Relaxed structures: Al0.0625Ga0.9375As/Al0.1875Ga0.8125As0.625P0.375 on Al0.0625Ga0.9375As(001)

Each layer is strained to the substrate's lattice, and an alloy is one quasirandom cell.

Bulk Al0.1875Ga0.8125As0.625P0.375, strained in its (001) plane (3 Al, 10 As, 13 Ga and 6 P atoms), relaxed in r2SCAN+rVV10:
32
Lattice="7.9931 0 0 0 7.9931 0 0 0 11.0002" pbc="T T T"
Al 7.987 0.003 0.605
Ga 4.002 3.943 0.646
Ga 7.987 3.995 0.603
Al 4.001 0.053 0.653
As 1.982 0.016 2.039
As 6.01 0.015 2.034
As 1.984 3.982 2.04
As 6.008 3.982 2.036
Ga 1.996 5.993 3.439
Ga 5.998 5.994 3.417
Ga 1.945 2 3.486
Ga 6.046 2 3.462
As 4.011 2 4.837
P 7.976 1.998 4.839
As 4.012 5.994 4.838
As 7.978 5.994 4.842
Ga 4.047 0.003 6.249
Al 7.944 0.051 6.203
Ga 7.944 3.945 6.199
Ga 4.047 3.994 6.248
As 1.984 0.014 7.579
P 6.01 0.014 7.59
As 1.985 3.983 7.579
P 6.011 3.982 7.587
Ga 5.997 2.002 8.938
Ga 6.044 5.99 8.894
Ga 1.998 2.001 9.001
Ga 1.948 5.992 8.96
P 4.01 1.998 10.288
P 7.981 2 10.29
As 4.01 5.994 10.293
P 7.978 5.994 10.291

A superlattice of the two layers (7 Al, 41 As, 41 Ga and 7 P atoms), relaxed in r2SCAN:
96
Lattice="7.9931 0 0 0 7.9931 0 0 0 33.445" pbc="T T T"
Al 0.002 0.041 0.704
Ga 3.994 0.003 0.739
Ga 0.002 3.961 0.703
Ga 3.994 3.994 0.737
As 1.988 0.006 2.13
As 6.005 0.007 2.126
As 1.99 3.99 2.131
As 6.003 3.99 2.128
Ga 1.999 1.998 3.544
Ga 5.994 1.998 3.542
Ga 1.991 5.995 3.533
Ga 6.002 5.995 3.531
As 3.997 1.999 4.95
As 3.997 5.994 4.935
As -0.001 1.998 4.951
As -0.001 5.995 4.95
Ga 0 0 6.358
Ga 0 3.997 6.358
Ga 3.996 3.999 6.351
Ga 3.996 7.99 6.351
As 2 3.998 7.763
As 5.992 3.998 7.762
As 1.999 7.992 7.764
As 5.993 7.992 7.763
Ga 1.999 2 9.171
Ga 5.993 2 9.17
Ga 1.999 5.994 9.172
Ga 5.994 5.994 9.171
As 3.997 1.998 10.581
As 7.992 1.996 10.582
As 3.997 5.996 10.581
As 7.992 5.997 10.58
Ga 3.997 0 11.993
Ga 3.997 3.996 11.987
Ga 7.992 3.998 11.986
Al 7.992 7.992 11.989
As 1.999 3.998 13.392
As 5.993 3.998 13.397
As 1.997 7.991 13.395
As 5.995 7.991 13.4
Ga 1.999 2.001 14.797
Ga 5.994 2.001 14.804
Ga 2.006 5.992 14.805
Ga 5.986 5.992 14.812
As 0.004 1.996 16.208
As 3.992 1.995 16.21
As 0.004 5.997 16.208
As 3.992 5.995 16.233
Al 3.99 0.011 17.635
Ga 0.005 3.997 17.608
Ga 3.991 3.982 17.627
Al 0.006 7.992 17.618
As 1.99 0.009 19.043
As 6.002 0.008 19.014
As 1.991 3.988 19.04
As 6.002 3.989 19.014
Ga 6.038 2 20.434
Ga 1.996 5.992 20.439
Ga 5.998 5.993 20.403
Ga 1.953 2.001 20.473
As 4.015 1.999 21.82
P 7.973 1.997 21.81
As 4.015 5.994 21.824
As 7.976 5.994 21.828
Ga 4.049 0.003 23.227
Al 7.944 0.053 23.177
Ga 7.944 3.942 23.173
Ga 4.049 3.994 23.225
As 1.984 0.014 24.551
P 6.012 0.014 24.561
As 1.984 3.982 24.551
P 6.012 3.981 24.558
Ga 5.998 2.002 25.902
Ga 1.948 5.992 25.93
Ga 6.044 5.99 25.858
Ga 1.998 2 25.97
P 4.013 1.998 27.249
P 7.978 2 27.251
As 4.014 5.993 27.258
P 7.975 5.994 27.253
Al 7.982 0.003 28.56
Al 4.007 0.054 28.609
Ga 4.007 3.941 28.607
Ga 7.983 3.994 28.56
As 1.981 0.018 29.975
As 6.011 0.019 29.997
As 1.983 3.98 29.98
As 6.01 3.979 30.001
Ga 1.941 1.999 31.418
Ga 6.053 1.999 31.431
Ga 1.997 5.995 31.362
Ga 5.996 5.995 31.374
P 0.004 2 32.798
As 3.993 1.999 32.776
As 0.003 5.997 32.778
As 3.993 5.995 32.776
